Relaxed structures from a DFT study of NHNH adsorbed on Mo/N-terminated β-Mo2N(001)

They can include metastable forms and reference structures, such as a clean host or a free molecule. Learned potentials proposed many of the starting structures, and made any amorphous part.

A slab (H2Mo72N38), relaxed in rev-vdW-DF2 with the first 72 atoms held:
112
Lattice="12.0037 0 0 -3.0009 9.0027 0 0 0 25" pbc="T T F"
Mo 1.511 1.5 6
Mo 7.512 1.5 6
Mo -1.49 4.501 6
Mo 4.511 4.501 6
Mo 1.51 7.502 6
Mo 7.512 7.502 6
N 0.01 0 6.094
N 6.012 0 6.094
N 3.011 3.001 6.094
N 9.013 3.001 6.094
N 0.01 6.002 6.094
N 6.012 6.002 6.094
Mo 4.511 1.5 6.188
Mo 10.513 1.5 6.188
Mo 1.511 4.501 6.188
Mo 7.512 4.501 6.188
Mo -1.49 7.502 6.188
Mo 4.511 7.502 6.188
Mo 3.011 0 7.997
Mo 9.013 0 7.997
Mo 0.01 3.001 7.997
Mo 6.012 3.001 7.997
Mo 3.011 6.002 7.997
Mo 9.013 6.002 7.997
N 1.511 1.5 8.091
N 7.512 1.5 8.091
N -1.49 4.501 8.091
N 4.511 4.501 8.091
N 1.51 7.502 8.091
N 7.512 7.502 8.091
Mo 0.01 0 8.185
Mo 6.012 0 8.185
Mo 3.011 3.001 8.185
Mo 9.013 3.001 8.185
Mo 0.01 6.002 8.185
Mo 6.012 6.002 8.185
Mo 4.511 1.5 9.993
Mo 10.513 1.5 9.993
Mo 1.511 4.501 9.993
Mo 7.512 4.501 9.993
Mo -1.49 7.502 9.993
Mo 4.511 7.502 9.993
N 3.011 0 10.088
N 9.013 0 10.088
N 0.01 3.001 10.088
N 6.012 3.001 10.088
N 3.011 6.002 10.088
N 9.013 6.002 10.088
Mo 1.511 1.5 10.182
Mo 7.512 1.5 10.182
Mo -1.49 4.501 10.182
Mo 4.511 4.501 10.182
Mo 1.51 7.502 10.182
Mo 7.512 7.502 10.182
Mo 0.01 0 11.99
Mo 6.012 0 11.99
Mo 3.011 3.001 11.99
Mo 9.013 3.001 11.99
Mo 0.01 6.002 11.99
Mo 6.012 6.002 11.99
N 4.511 1.5 12.084
N 10.513 1.5 12.084
N 1.511 4.501 12.084
N 7.512 4.501 12.084
N -1.49 7.502 12.084
N 4.511 7.502 12.084
Mo 3.011 0 12.178
Mo 9.013 0 12.178
Mo 0.01 3.001 12.178
Mo 6.012 3.001 12.178
Mo 3.011 6.002 12.178
Mo 9.013 6.002 12.178
N 6.005 0.012 14.058
N 3 3.012 14.062
N 9.027 2.987 14.063
N 0.012 6.003 14.052
N 6.022 5.988 14.058
Mo 1.503 7.513 14.141
Mo 7.521 7.49 14.142
N -2.99 8.999 14.053
Mo 1.498 1.515 14.157
Mo 7.499 1.493 14.183
Mo 10.563 1.535 14.247
Mo -1.476 4.486 14.156
Mo 1.461 4.464 14.248
Mo 4.525 4.509 14.181
Mo 4.511 7.501 14.228
Mo 4.517 1.519 14.255
Mo 7.506 4.48 14.256
Mo -1.489 7.502 14.264
Mo 0.048 0.01 16.05
Mo 2.998 0.023 15.981
Mo 0.01 3.001 15.992
Mo 6.011 3 16.012
Mo -0.028 5.989 16.049
Mo 9.027 5.978 15.98
Mo 3.068 6.1 16.023
Mo 5.958 8.903 16.022
Mo 3.023 3.014 16.056
Mo 8.999 2.986 16.056
Mo 5.96 6.072 16.099
Mo 3.065 8.935 16.098
N 1.513 1.535 16.339
N 7.51 1.516 16.338
N 4.516 4.485 16.335
N 10.509 4.467 16.338
N 1.421 7.515 16.26
N 7.602 7.489 16.263
N 3.791 7.501 17.574
N 5.233 7.507 17.576
H 3.408 7.491 18.527
H 5.615 7.514 18.53

A slab (H2Mo72N38), relaxed in rev-vdW-DF2 with the first 72 atoms held:
112
Lattice="12.0037 0 0 -3.0009 9.0027 0 0 0 25" pbc="T T F"
Mo 1.511 1.5 6
Mo 7.512 1.5 6
Mo -1.49 4.501 6
Mo 4.511 4.501 6
Mo 1.51 7.502 6
Mo 7.512 7.502 6
N 0.01 0 6.094
N 6.012 0 6.094
N 3.011 3.001 6.094
N 9.013 3.001 6.094
N 0.01 6.002 6.094
N 6.012 6.002 6.094
Mo 4.511 1.5 6.188
Mo 10.513 1.5 6.188
Mo 1.511 4.501 6.188
Mo 7.512 4.501 6.188
Mo -1.49 7.502 6.188
Mo 4.511 7.502 6.188
Mo 3.011 0 7.997
Mo 9.013 0 7.997
Mo 0.01 3.001 7.997
Mo 6.012 3.001 7.997
Mo 3.011 6.002 7.997
Mo 9.013 6.002 7.997
N 1.511 1.5 8.091
N 7.512 1.5 8.091
N -1.49 4.501 8.091
N 4.511 4.501 8.091
N 1.51 7.502 8.091
N 7.512 7.502 8.091
Mo 0.01 0 8.185
Mo 6.012 0 8.185
Mo 3.011 3.001 8.185
Mo 9.013 3.001 8.185
Mo 0.01 6.002 8.185
Mo 6.012 6.002 8.185
Mo 4.511 1.5 9.993
Mo 10.513 1.5 9.993
Mo 1.511 4.501 9.993
Mo 7.512 4.501 9.993
Mo -1.49 7.502 9.993
Mo 4.511 7.502 9.993
N 3.011 0 10.088
N 9.013 0 10.088
N 0.01 3.001 10.088
N 6.012 3.001 10.088
N 3.011 6.002 10.088
N 9.013 6.002 10.088
Mo 1.511 1.5 10.182
Mo 7.512 1.5 10.182
Mo -1.49 4.501 10.182
Mo 4.511 4.501 10.182
Mo 1.51 7.502 10.182
Mo 7.512 7.502 10.182
Mo 0.01 0 11.99
Mo 6.012 0 11.99
Mo 3.011 3.001 11.99
Mo 9.013 3.001 11.99
Mo 0.01 6.002 11.99
Mo 6.012 6.002 11.99
N 4.511 1.5 12.084
N 10.513 1.5 12.084
N 1.511 4.501 12.084
N 7.512 4.501 12.084
N -1.49 7.502 12.084
N 4.511 7.502 12.084
Mo 3.011 0 12.178
Mo 9.013 0 12.178
Mo 0.01 3.001 12.178
Mo 6.012 3.001 12.178
Mo 3.011 6.002 12.178
Mo 9.013 6.002 12.178
N 3.007 2.996 14.046
N 6.007 0.003 14.062
N 9.016 2.987 14.053
Mo 4.517 4.5 14.056
N 0.006 6.001 14.058
N 6.011 5.996 14.061
N -2.99 8.997 14.07
Mo 1.513 1.511 14.169
Mo 7.507 1.502 14.177
Mo -1.494 4.508 14.156
Mo 1.49 7.523 14.157
Mo 7.471 7.489 14.186
Mo 4.487 1.482 14.253
Mo 10.505 1.475 14.261
Mo 1.524 4.509 14.254
Mo 7.523 4.5 14.256
Mo -1.491 7.496 14.266
Mo 4.522 7.519 14.265
Mo 2.992 6.015 15.948
Mo 3.003 0.001 15.982
Mo 2.967 2.949 16.048
Mo 0.011 3.005 15.974
Mo 9.055 2.962 16.039
Mo 9.045 6.01 15.976
Mo 6.003 8.995 16.003
Mo 6.015 0.019 16.053
Mo 6.04 3.092 16.05
N 4.429 4.514 16.122
Mo 0.05 5.978 16.053
Mo -2.987 8.999 16.065
Mo 6.138 5.935 16.198
N 7.521 1.498 16.346
N -1.483 4.505 16.322
N 1.499 7.528 16.331
N 1.481 1.484 16.354
N 7.539 7.525 16.351
N 6.504 4.389 17.712
H 7.471 4.388 18.06
N 5.863 5.529 18.237
H 4.882 5.284 18.436
